Relaxed structures from a DFT study of an adlayer of N(CH3)2 on Si-terminated Mo3Si(110)

They can include metastable forms and reference structures, such as a clean host or a free molecule. Learned potentials proposed many of the starting structures, and made any amorphous part.

A slab (C14H42Mo48N7Si24), relaxed in rev-vdW-DF2 with the first 32 atoms held:
135
Lattice="11.9807 0 0 -3.9936 11.2955 0 0 0 25" pbc="T T F"
Si 5.99 0 6
Si 9.984 1.412 6
Si 1.997 2.824 6
Si 5.99 4.236 6
Si -1.997 5.648 6
Si 1.997 7.06 6
Si 5.99 8.472 6
Si -1.997 9.884 6
Mo 0.499 0.706 6.865
Mo 3.494 0.706 6.865
Mo -0.499 3.53 6.865
Mo 8.486 3.53 6.865
Mo 4.493 6.354 6.865
Mo 7.488 6.354 6.865
Mo 0.499 9.178 6.865
Mo 3.494 9.178 6.865
Mo 7.987 0.706 7.729
Mo 5.99 2.118 7.729
Mo 3.994 3.53 7.729
Mo 1.997 4.942 7.729
Mo 0 6.354 7.729
Mo -1.997 7.766 7.729
Mo 7.987 9.178 7.729
Mo 5.99 10.589 7.729
Mo 1.498 2.118 8.594
Mo 10.483 2.118 8.594
Mo 6.489 4.942 8.594
Mo 9.485 4.942 8.594
Mo 2.496 7.766 8.594
Mo 5.491 7.766 8.594
Mo -1.498 10.589 8.594
Mo 1.498 10.589 8.594
Si 11.973 0.016 9.421
Si 4.006 1.411 9.433
Si -0.007 4.225 9.433
Si 4.001 5.639 9.447
Si 0.01 8.477 9.421
Si 3.995 9.873 9.444
Si 7.996 2.842 9.453
Si 7.972 7.048 9.459
Mo 9.409 0.643 10.334
Mo 6.568 0.769 10.3
Mo 2.542 3.577 10.324
Mo 1.455 6.283 10.311
Mo -1.46 6.422 10.308
Mo -2.534 9.128 10.305
Mo 6.534 9.254 10.321
Mo 5.469 3.46 10.35
Mo 2.004 0.714 11.119
Mo -0.006 2.117 11.145
Mo 9.98 3.547 11.149
Mo 3.98 7.727 11.148
Mo 0.005 10.601 11.117
Mo 7.998 4.945 11.214
Mo 5.982 6.318 11.185
Mo 2.007 9.147 11.151
Mo 4.453 2.05 12.037
Mo 0.45 4.86 11.992
Mo 8.478 7.765 12.034
Mo -0.446 7.86 11.975
Mo 7.586 10.711 11.977
Mo 7.527 2.226 12.126
Mo 3.497 4.96 12.05
Mo 4.44 10.43 12.084
Si 6.045 0.046 12.639
Si 9.9 1.36 12.738
Si 6.051 8.461 12.703
Si 1.983 2.824 12.842
Si -1.895 5.804 12.848
Si 1.938 6.977 12.841
Si -1.97 9.889 12.822
Si 5.937 4.188 12.896
N 8.695 1.885 14.103
H 3.457 0.743 14.241
H 0.3 0.88 14.2
H 9.586 3.776 14.207
N 5.463 9.388 14.175
H 0.472 8.835 14.381
H 7.376 10.296 14.408
N 1.541 2.529 14.533
H 0.321 5.126 14.523
H 3.689 8.313 14.464
N -1.628 10.263 14.522
N 5.728 4.478 14.648
N -1.652 5.856 14.611
H 6.261 6.508 14.644
N 1.852 7.27 14.584
H 4.039 11.245 14.62
C 8.969 3.124 14.825
C 0.536 1.601 14.991
H 8.029 3.649 15.044
C 6.509 9.984 15.012
C -0.663 11.237 14.983
C 8.116 0.942 15.066
H 5.124 2.499 15.057
H 3.289 5.844 15.094
H 8.49 6.736 15.062
C 4.456 8.815 15.059
H 2.921 3.914 15.242
C -0.526 5.206 15.232
C 1.039 8.307 15.162
H -2.904 8.758 15.194
H 0.337 10.795 15.171
H -0.406 2.109 15.284
H 7.105 1.267 15.352
C 6.019 5.705 15.355
C 2.183 3.207 15.631
C 5.472 3.401 15.585
H -0.758 4.188 15.597
C 9.312 6.209 15.567
C 2.558 6.505 15.581
C -2.215 9.505 15.602
H 6.136 10.855 15.568
H 1.659 9.054 15.703
H 6.87 9.234 15.741
H 3.978 9.604 15.666
H 9.488 2.91 15.778
H 4.922 8.107 15.764
H 2.989 0.394 15.931
H 0.896 1.043 15.876
H 0.316 7.893 15.891
H 8.735 0.901 15.983
H 5.155 6.015 15.97
H 8.891 5.324 16.081
H 6.865 5.576 16.053
H -0.184 5.796 16.101
H 6.379 3.141 16.168
H 1.878 5.89 16.194
H -1.448 8.977 16.2
H 2.7 2.489 16.299
H 4.707 3.7 16.321
H 1.454 3.758 16.255
H 3.098 7.168 16.283
H -2.775 10.164 16.297
H -2.254 6.865 16.355

A slab (C14H42Mo48N7Si24), relaxed in rev-vdW-DF2 with the first 32 atoms held:
135
Lattice="11.9807 0 0 -3.9936 11.2955 0 0 0 25" pbc="T T F"
Si 5.99 0 6
Si 9.984 1.412 6
Si 1.997 2.824 6
Si 5.99 4.236 6
Si -1.997 5.648 6
Si 1.997 7.06 6
Si 5.99 8.472 6
Si -1.997 9.884 6
Mo 0.499 0.706 6.865
Mo 3.494 0.706 6.865
Mo -0.499 3.53 6.865
Mo 8.486 3.53 6.865
Mo 4.493 6.354 6.865
Mo 7.488 6.354 6.865
Mo 0.499 9.178 6.865
Mo 3.494 9.178 6.865
Mo 7.987 0.706 7.729
Mo 5.99 2.118 7.729
Mo 3.994 3.53 7.729
Mo 1.997 4.942 7.729
Mo 0 6.354 7.729
Mo -1.997 7.766 7.729
Mo 7.987 9.178 7.729
Mo 5.99 10.589 7.729
Mo 1.498 2.118 8.594
Mo 10.483 2.118 8.594
Mo 6.489 4.942 8.594
Mo 9.485 4.942 8.594
Mo 2.496 7.766 8.594
Mo 5.491 7.766 8.594
Mo -1.498 10.589 8.594
Mo 1.498 10.589 8.594
Si 0.002 0.001 9.438
Si 3.989 1.411 9.434
Si 8.002 2.851 9.44
Si -0.013 4.234 9.439
Si 4.002 5.655 9.45
Si -0.005 8.459 9.435
Si 4.002 9.869 9.411
Si 7.986 7.052 9.475
Mo 9.426 0.641 10.307
Mo 6.545 0.804 10.257
Mo 5.455 3.468 10.347
Mo 2.534 3.587 10.313
Mo 1.438 6.285 10.318
Mo -2.518 9.118 10.334
Mo 6.542 9.227 10.333
Mo -1.467 6.422 10.356
Mo -0.004 2.11 11.136
Mo 2.011 9.184 11.072
Mo -0.009 10.589 11.125
Mo 1.99 0.703 11.157
Mo 9.981 3.536 11.16
Mo 7.987 4.931 11.19
Mo 5.995 6.325 11.205
Mo 4.011 7.745 11.164
Mo 4.428 2.039 12.023
Mo 0.424 4.833 12.021
Mo 3.51 4.967 12.035
Mo 4.408 10.466 11.96
Mo 7.55 10.659 12.02
Mo 7.544 2.199 12.09
Mo 8.441 7.768 12.084
Mo -0.405 7.897 12.064
Si 6.027 0.08 12.578
Si 9.937 1.327 12.707
Si 2.017 7.011 12.695
Si 2.012 2.87 12.811
Si 6.008 8.526 12.84
Si 5.957 4.137 12.893
Si -1.862 5.718 12.88
Si -1.956 9.876 12.898
N 8.727 1.724 14.08
N 1.102 7.685 14.112
H 7.521 6.146 14.216
H 8.434 7.713 14.213
H 2.29 9.441 14.198
H 3.039 0.93 14.319
H 9.515 3.638 14.29
H 0.42 1.013 14.425
H 4.407 10.955 14.442
N 1.365 2.913 14.471
N 9.607 5.963 14.583
N 5.74 8.727 14.599
N -1.612 10.25 14.617
N 5.747 4.2 14.664
H 0.491 5.771 14.718
C 8.363 6.679 14.682
H 3.858 7.803 14.737
C 1.447 8.978 14.725
H 0.593 9.658 14.661
H 5.695 2.106 14.841
H 5.542 6.271 14.768
H 7.555 9.777 14.825
H -0.642 2.362 14.888
C 8.941 2.923 14.884
C 8.306 0.629 14.96
C 0.38 1.965 14.978
C 2.976 0.176 15.115
H 7.988 3.403 15.148
H 2.693 4.407 15.096
C 0.79 6.726 15.17
H 7.257 0.745 15.276
H -1.888 8.266 15.261
C 5.459 5.396 15.418
C 4.562 8.371 15.361
C 6.699 9.432 15.426
H 4.004 0.006 15.5
C 5.559 3.004 15.461
C 2.002 3.669 15.529
H -1.067 4.751 15.716
H 8.11 6.908 15.73
C -1.762 9.272 15.679
H 4.048 9.272 15.746
H 9.49 2.674 15.81
H 4.438 5.371 15.849
H 1.675 6.558 15.814
H -0.026 7.105 15.794
H 1.731 8.838 15.782
H 8.945 0.609 15.861
H 4.547 2.968 15.901
C 10.05 5.415 15.851
H 6.244 10.316 15.91
H 2.39 0.592 15.955
H 0.567 1.754 16.045
H 1.258 4.207 16.145
H 2.568 3.006 16.213
H 4.825 7.758 16.245
H 7.077 8.78 16.238
H 6.279 2.965 16.305
H 9.249 4.838 16.346
H 6.162 5.521 16.27
H -0.859 9.257 16.32
H -2.618 9.506 16.343
H -1.641 6.217 16.557

A slab (C14H42Mo48N7Si24), relaxed in rev-vdW-DF2 with the first 32 atoms held:
135
Lattice="11.9807 0 0 -3.9936 11.2955 0 0 0 25" pbc="T T F"
Si 5.99 0 6
Si 9.984 1.412 6
Si 1.997 2.824 6
Si 5.99 4.236 6
Si -1.997 5.648 6
Si 1.997 7.06 6
Si 5.99 8.472 6
Si -1.997 9.884 6
Mo 0.499 0.706 6.865
Mo 3.494 0.706 6.865
Mo -0.499 3.53 6.865
Mo 8.486 3.53 6.865
Mo 4.493 6.354 6.865
Mo 7.488 6.354 6.865
Mo 0.499 9.178 6.865
Mo 3.494 9.178 6.865
Mo 7.987 0.706 7.729
Mo 5.99 2.118 7.729
Mo 3.994 3.53 7.729
Mo 1.997 4.942 7.729
Mo 0 6.354 7.729
Mo -1.997 7.766 7.729
Mo 7.987 9.178 7.729
Mo 5.99 10.589 7.729
Mo 1.498 2.118 8.594
Mo 10.483 2.118 8.594
Mo 6.489 4.942 8.594
Mo 9.485 4.942 8.594
Mo 2.496 7.766 8.594
Mo 5.491 7.766 8.594
Mo -1.498 10.589 8.594
Mo 1.498 10.589 8.594
Si 0.007 0.001 9.421
Si 3.985 1.393 9.422
Si 7.984 2.834 9.434
Si 0.001 4.24 9.432
Si 4.001 5.67 9.449
Si 7.984 7.055 9.442
Si 0.011 8.473 9.457
Si 3.977 9.868 9.461
Mo 9.449 0.655 10.305
Mo 6.532 0.761 10.326
Mo 5.43 3.461 10.303
Mo 2.557 3.615 10.28
Mo -1.456 6.408 10.332
Mo -2.537 9.113 10.325
Mo 6.526 9.24 10.316
Mo 1.468 6.287 10.357
Mo 2 0.678 11.128
Mo 0.001 2.126 11.109
Mo 9.984 3.532 11.139
Mo 5.99 6.369 11.144
Mo 7.993 4.949 11.153
Mo 3.999 7.768 11.202
Mo 1.989 9.155 11.213
Mo 0.007 10.564 11.175
Mo 4.414 1.989 11.968
Mo 7.564 2.183 11.998
Mo 0.437 4.864 12.033
Mo 8.435 7.719 12.03
Mo -0.5 7.797 12.05
Mo 4.474 10.593 12.018
Mo 7.531 10.67 11.974
Mo 3.561 5.015 12.107
Si 2.041 2.888 12.617
Si 5.968 4.136 12.681
Si 6.061 0.061 12.845
Si 10.012 1.409 12.826
Si 6.04 8.571 12.846
Si 9.961 5.682 12.856
Si 1.973 6.954 12.91
Si -2.047 9.848 12.855
N 4.866 4.544 14.097
H 0.784 0.836 14.346
H -0.827 3.648 14.328
H 7.787 4.39 14.346
H 5.921 6.339 14.325
H 4.444 2.497 14.441
N 10.483 1.665 14.52
N 5.935 0.298 14.603
N 9.531 5.535 14.577
N 5.859 8.665 14.603
H 3.821 9.152 14.553
N -2.153 10.329 14.559
H 7.8 1.268 14.733
N 1.868 7.058 14.682
H 1.524 9.11 14.681
H 0.026 10.796 14.819
H 2.461 1.061 14.881
C 5.202 5.733 14.882
H 7.863 8.162 14.95
C 1.577 0.4 14.967
C -0.759 2.801 15.024
C 4.451 3.456 14.986
H 1.949 4.978 14.967
C 8.476 4.719 15.136
H 4.309 6.341 15.057
H 5.759 11.093 15.086
H 0.317 2.583 15.179
H -0.771 6.633 15.17
H -1.802 8.407 15.259
C 4.611 8.918 15.281
C 6.964 0.961 15.375
H 3.439 3.62 15.387
C 1.515 8.268 15.382
C 0.799 11.28 15.425
C 10.228 0.671 15.542
C 6.944 8.386 15.512
H 8.868 3.81 15.632
C 1.88 5.903 15.557
C -1.576 6.035 15.617
C -1.918 9.418 15.657
H 5.157 3.37 15.831
H 0.51 8.194 15.838
H 4.368 0.9 15.883
H 6.566 1.862 15.881
H 7.908 5.293 15.892
H 5.643 5.444 15.852
H 4.286 8.047 15.88
H 11.163 0.335 16.024
H 1.256 0.417 16.022
H 10.814 3.108 16.004
H 4.698 9.763 15.991
H 7.351 0.288 16.164
H -1.114 5.209 16.191
H 0.963 5.856 16.171
H 6.72 7.519 16.168
H 2.22 8.487 16.209
H 7.137 9.251 16.174
H -1.009 9.668 16.234
H 9.577 1.075 16.342
H 2.73 5.937 16.268
H -2.136 6.653 16.344
H 1.081 10.62 16.268
H -2.76 9.422 16.372

A slab (C16H48Mo48N8Si24), relaxed in rev-vdW-DF2 with the first 32 atoms held:
144
Lattice="11.9807 0 0 -3.9936 11.2955 0 0 0 25" pbc="T T F"
Si 5.99 0 6
Si 9.984 1.412 6
Si 1.997 2.824 6
Si 5.99 4.236 6
Si -1.997 5.648 6
Si 1.997 7.06 6
Si 5.99 8.472 6
Si -1.997 9.884 6
Mo 0.499 0.706 6.865
Mo 3.494 0.706 6.865
Mo -0.499 3.53 6.865
Mo 8.486 3.53 6.865
Mo 4.493 6.354 6.865
Mo 7.488 6.354 6.865
Mo 0.499 9.178 6.865
Mo 3.494 9.178 6.865
Mo 7.987 0.706 7.729
Mo 5.99 2.118 7.729
Mo 3.994 3.53 7.729
Mo 1.997 4.942 7.729
Mo 0 6.354 7.729
Mo -1.997 7.766 7.729
Mo 7.987 9.178 7.729
Mo 5.99 10.589 7.729
Mo 1.498 2.118 8.594
Mo 10.483 2.118 8.594
Mo 6.489 4.942 8.594
Mo 9.485 4.942 8.594
Mo 2.496 7.766 8.594
Mo 5.491 7.766 8.594
Mo -1.498 10.589 8.594
Mo 1.498 10.589 8.594
Si 0.01 0.008 9.436
Si 3.989 1.4 9.436
Si 7.997 2.832 9.436
Si -0.004 4.224 9.436
Si 4.004 5.656 9.436
Si 7.983 7.048 9.436
Si 0.01 8.48 9.436
Si 3.99 9.872 9.436
Mo 9.445 0.646 10.314
Mo 6.533 0.764 10.314
Mo 5.452 3.47 10.314
Mo 2.539 3.588 10.314
Mo 1.458 6.294 10.314
Mo -1.454 6.411 10.314
Mo -2.535 9.118 10.314
Mo 6.533 9.235 10.314
Mo 2 0.716 11.16
Mo -0.008 2.112 11.16
Mo 9.987 3.54 11.161
Mo 7.98 4.936 11.16
Mo 5.994 6.364 11.161
Mo 3.986 7.76 11.16
Mo 2 9.187 11.16
Mo -0.008 10.584 11.16
Mo 4.461 2.051 11.995
Mo 7.541 2.171 11.995
Mo 0.467 4.875 11.995
Mo 3.547 4.995 11.995
Mo 8.454 7.698 11.995
Mo -0.446 7.819 11.995
Mo 4.461 10.523 11.995
Mo 7.541 10.643 11.995
Si 6.02 0.056 12.827
Si 9.941 1.366 12.827
Si 2.027 2.88 12.826
Si 5.947 4.19 12.827
Si -1.967 5.704 12.827
Si 1.954 7.014 12.827
Si 6.02 8.528 12.826
Si -2.039 9.838 12.826
H 2.969 0.835 14.607
H 0.207 1.162 14.601
N 10.108 1.362 14.582
N 2.088 2.729 14.582
H -1.025 3.658 14.608
H 8.195 3.983 14.6
N 6.115 4.185 14.582
N -1.905 5.553 14.583
H 6.964 6.483 14.606
H 4.202 6.809 14.6
N 2.122 7.009 14.582
N 6.082 8.377 14.582
H 2.968 9.306 14.607
H 0.208 9.63 14.599
N -1.871 9.833 14.582
N 2.088 11.2 14.582
H 8.057 1.363 14.919
H 5.394 1.839 14.913
H 4.064 4.185 14.92
H 1.398 4.662 14.913
H 0.071 7.007 14.92
H -2.592 7.487 14.914
H 8.058 9.836 14.919
H 5.396 10.311 14.914
C 11.35 1.265 15.298
C 2.592 1.593 15.302
C 7.357 4.088 15.297
C -1.402 4.417 15.303
C 3.364 6.913 15.297
C 6.587 7.24 15.301
C -0.63 9.735 15.297
C 2.592 10.065 15.302
C 5.712 0.96 15.485
C 8.993 1.358 15.488
C 1.717 3.784 15.484
C 5 4.182 15.488
C -2.275 6.608 15.485
C 1.007 7.005 15.489
C 5.713 9.432 15.485
C -2.987 9.831 15.488
H 1.813 1.14 15.943
H -0.461 2.151 15.938
H 9.799 3.964 15.943
H 7.528 4.975 15.935
H 5.807 6.786 15.941
H 3.534 7.799 15.936
H 1.813 9.611 15.943
H -0.458 10.621 15.935
H 11.319 0.401 15.98
H 3.396 1.912 15.984
H 7.325 3.226 15.981
H -0.598 4.735 15.984
H 3.334 6.05 15.98
H 7.39 7.559 15.983
H -0.662 8.872 15.98
H 3.396 10.383 15.983
H 9.01 0.472 16.149
H 6.553 1.243 16.145
H 2.559 4.068 16.144
H -1.433 6.891 16.145
H -2.97 8.944 16.149
H 6.555 9.713 16.146
H 4.899 0.64 16.159
H 9.024 2.232 16.16
H 5.018 3.295 16.15
H 0.906 3.464 16.159
H 5.031 5.056 16.161
H 1.026 6.119 16.151
H 8.894 6.289 16.16
H 1.038 7.88 16.16
H 4.9 9.112 16.159
H -2.954 10.704 16.16

A slab (C16H48Mo48N8Si24), relaxed in rev-vdW-DF2 with the first 32 atoms held:
144
Lattice="11.9807 0 0 -3.9936 11.2955 0 0 0 25" pbc="T T F"
Si 5.99 0 6
Si 9.984 1.412 6
Si 1.997 2.824 6
Si 5.99 4.236 6
Si -1.997 5.648 6
Si 1.997 7.06 6
Si 5.99 8.472 6
Si -1.997 9.884 6
Mo 0.499 0.706 6.865
Mo 3.494 0.706 6.865
Mo -0.499 3.53 6.865
Mo 8.486 3.53 6.865
Mo 4.493 6.354 6.865
Mo 7.488 6.354 6.865
Mo 0.499 9.178 6.865
Mo 3.494 9.178 6.865
Mo 7.987 0.706 7.729
Mo 5.99 2.118 7.729
Mo 3.994 3.53 7.729
Mo 1.997 4.942 7.729
Mo 0 6.354 7.729
Mo -1.997 7.766 7.729
Mo 7.987 9.178 7.729
Mo 5.99 10.589 7.729
Mo 1.498 2.118 8.594
Mo 10.483 2.118 8.594
Mo 6.489 4.942 8.594
Mo 9.485 4.942 8.594
Mo 2.496 7.766 8.594
Mo 5.491 7.766 8.594
Mo -1.498 10.589 8.594
Mo 1.498 10.589 8.594
Si 3.978 1.397 9.439
Si 7.999 2.834 9.424
Si -0.018 4.227 9.429
Si 3.993 5.668 9.437
Si 7.994 7.065 9.447
Si 3.999 9.878 9.426
Si -3.982 11.293 9.441
Si -0.007 8.474 9.45
Mo 9.443 0.64 10.311
Mo 6.526 0.784 10.3
Mo 5.44 3.479 10.298
Mo 2.532 3.585 10.306
Mo 1.435 6.29 10.298
Mo -1.469 6.419 10.348
Mo 6.544 9.22 10.333
Mo -2.523 9.102 10.351
Mo 7.982 4.938 11.124
Mo 2.01 9.21 11.114
Mo 1.992 0.679 11.18
Mo 0.01 2.104 11.153
Mo 9.985 3.514 11.159
Mo 5.992 6.346 11.152
Mo 4.018 7.785 11.17
Mo 0.012 10.593 11.175
Mo 4.428 2.088 11.986
Mo 7.522 2.216 11.979
Mo 0.444 4.822 11.981
Mo 3.535 4.997 11.982
Mo 4.426 10.54 11.999
Mo 7.524 10.647 12.019
Mo 8.365 7.686 12.095
Mo -0.409 7.856 12.079
Si 2.012 6.994 12.656
Si 6.041 0.121 12.803
Si 9.94 1.369 12.792
Si 2.042 2.855 12.821
Si 5.964 4.174 12.809
Si -1.871 5.615 12.821
Si 6.005 8.577 12.913
Si -1.998 9.789 12.89
H 7.495 6.235 13.788
N 1.029 7.497 14.096
H 8.562 7.708 14.14
H 2.127 9.283 14.192
H 3.744 0.758 14.4
H 4.79 6.205 14.358
C 8.303 6.626 14.441
N 5.803 0.362 14.541
N 9.82 1.493 14.546
N 9.446 5.779 14.473
H 3.666 8.026 14.475
H 1.042 0.559 14.607
H -0.245 2.598 14.6
N 1.81 2.976 14.572
N 5.875 4.448 14.552
H 0.577 5.513 14.635
H 9.025 3.429 14.687
N 5.683 8.533 14.682
C 1.319 8.784 14.731
H 0.449 9.441 14.685
N -2.029 9.985 14.661
H 6.624 10.892 14.802
H 3.805 3.494 14.93
H 7.793 0.01 15.022
H -1.35 8.048 15.035
H 6.753 2.638 15.057
C 5.239 5.586 15.143
C 0.87 6.459 15.114
C 4.528 0.615 15.159
C 4.365 8.359 15.25
C 9.37 2.608 15.327
C 0.566 2.872 15.282
H 7.602 9.091 15.347
C -2.551 11.145 15.339
C 10.235 0.425 15.406
H 7.88 6.756 15.441
C 6.829 0.154 15.526
C 2.852 3.417 15.464
C 6.39 3.549 15.543
C -1.703 8.928 15.588
H 5.956 6.196 15.718
H 1.825 6.302 15.651
C 6.631 8.779 15.746
H 3.999 9.297 15.688
H 4.584 1.511 15.796
H 0.331 3.831 15.78
H -1.186 4.893 15.825
C 9.902 5.517 15.824
H 0.111 6.748 15.849
H 1.62 8.638 15.782
H 0.231 11.073 15.818
H 2.212 0.367 15.943
H 2.597 4.399 15.907
H 4.449 5.282 15.854
H 9.399 0.059 16.032
H 8.559 2.294 16.004
H 10.181 2.965 15.984
H -3.35 10.853 16.041
H 11.017 0.764 16.107
H 0.631 2.126 16.099
H 7.214 4.011 16.123
H 4.368 7.612 16.067
H 6.911 1.015 16.215
H -2.581 8.642 16.202
H 2.616 10.572 16.166
H 2.96 2.711 16.312
H 5.605 3.277 16.279
H -0.916 9.238 16.306
H 9.118 4.991 16.401
H -1.853 6.447 16.375
H 6.771 7.882 16.385
H 6.263 9.559 16.433

A slab (C16H48Mo48N8Si24), relaxed in rev-vdW-DF2 with the first 32 atoms held:
144
Lattice="11.9807 0 0 -3.9936 11.2955 0 0 0 25" pbc="T T F"
Si 5.99 0 6
Si 9.984 1.412 6
Si 1.997 2.824 6
Si 5.99 4.236 6
Si -1.997 5.648 6
Si 1.997 7.06 6
Si 5.99 8.472 6
Si -1.997 9.884 6
Mo 0.499 0.706 6.865
Mo 3.494 0.706 6.865
Mo -0.499 3.53 6.865
Mo 8.486 3.53 6.865
Mo 4.493 6.354 6.865
Mo 7.488 6.354 6.865
Mo 0.499 9.178 6.865
Mo 3.494 9.178 6.865
Mo 7.987 0.706 7.729
Mo 5.99 2.118 7.729
Mo 3.994 3.53 7.729
Mo 1.997 4.942 7.729
Mo 0 6.354 7.729
Mo -1.997 7.766 7.729
Mo 7.987 9.178 7.729
Mo 5.99 10.589 7.729
Mo 1.498 2.118 8.594
Mo 10.483 2.118 8.594
Mo 6.489 4.942 8.594
Mo 9.485 4.942 8.594
Mo 2.496 7.766 8.594
Mo 5.491 7.766 8.594
Mo -1.498 10.589 8.594
Mo 1.498 10.589 8.594
Si 0.005 0.012 9.436
Si 3.984 1.404 9.436
Si 7.992 2.836 9.436
Si -0.01 4.227 9.436
Si 3.998 5.66 9.436
Si 7.978 7.051 9.436
Si 0.005 8.483 9.436
Si 3.984 9.875 9.436
Mo 9.443 0.648 10.314
Mo 6.53 0.765 10.314
Mo 5.449 3.472 10.314
Mo 2.537 3.589 10.314
Mo 1.455 6.296 10.314
Mo -1.457 6.413 10.314
Mo -2.538 9.119 10.314
Mo 6.53 9.237 10.314
Mo 1.995 0.696 11.16
Mo 0.009 2.123 11.16
Mo 9.982 3.52 11.16
Mo 7.996 4.947 11.16
Mo 5.988 6.343 11.16
Mo 4.003 7.771 11.16
Mo 1.995 9.167 11.16
Mo 0.009 10.595 11.16
Mo 4.442 2.064 11.995
Mo 7.522 2.184 11.995
Mo 0.448 4.887 11.995
Mo 3.529 5.008 11.995
Mo 8.436 7.711 11.995
Mo -0.465 7.832 11.995
Mo 4.442 10.535 11.995
Mo 7.522 10.655 11.995
Si 6.035 0.045 12.827
Si 9.957 1.355 12.826
Si 2.041 2.869 12.826
Si 5.963 4.179 12.827
Si -1.952 5.692 12.826
Si 1.969 7.003 12.826
Si 6.035 8.516 12.827
Si -2.024 9.827 12.827
N 5.877 0.045 14.583
H 3.797 0.242 14.612
H 1.041 0.575 14.615
N 9.904 1.503 14.582
N 1.883 2.869 14.582
H -0.196 3.067 14.612
H 9.024 3.397 14.613
N 5.91 4.327 14.583
N 9.87 5.692 14.583
H 7.79 5.89 14.611
H 5.032 6.222 14.614
N 1.916 7.151 14.582
N 5.876 8.517 14.583
H 3.797 8.713 14.612
H 1.037 9.045 14.613
N -2.077 9.975 14.583
H 7.93 0.037 14.909
H 6.6 2.393 14.908
H 3.936 2.86 14.908
H 2.609 5.217 14.907
H -0.058 5.686 14.909
H -1.386 8.04 14.907
H 7.93 8.51 14.909
H 6.604 10.866 14.906
C 4.639 0.14 15.305
C 9.401 2.637 15.306
C 0.646 2.965 15.305
C 5.408 5.462 15.306
C 8.632 5.788 15.305
C 1.414 8.285 15.306
C 4.639 8.611 15.305
C -2.578 11.109 15.307
C 6.997 0.046 15.482
C 10.277 0.446 15.481
C 3.003 2.869 15.482
C 6.281 3.27 15.482
C -0.991 5.694 15.482
C 2.289 6.094 15.481
C 6.997 8.518 15.482
C -1.705 8.917 15.482
H 2.196 0.263 15.948
H 0.479 2.078 15.945
H 10.181 3.089 15.946
H 8.466 4.901 15.944
H 6.189 5.912 15.947
H 4.474 7.725 15.945
H 2.194 8.736 15.946
H 0.48 10.548 15.945
H 4.673 1.002 15.988
H 8.598 2.317 15.988
H 0.679 3.828 15.988
H 4.605 5.143 15.988
H 8.665 6.651 15.988
H 0.611 7.966 15.988
H 4.672 9.474 15.988
H -3.382 10.791 15.989
H 9.436 0.158 16.14
H 6.987 0.934 16.142
H 5.44 2.983 16.142
H 2.994 3.758 16.141
H 1.448 5.807 16.141
H -1.002 6.582 16.143
H -2.546 8.63 16.141
H 6.986 9.406 16.142
H 11.088 0.766 16.156
H 2.972 1.997 16.156
H 7.093 3.589 16.157
H -1.022 4.821 16.157
H 3.1 6.413 16.156
H 6.966 7.646 16.157
H -0.893 9.236 16.157
H 2.973 10.469 16.157
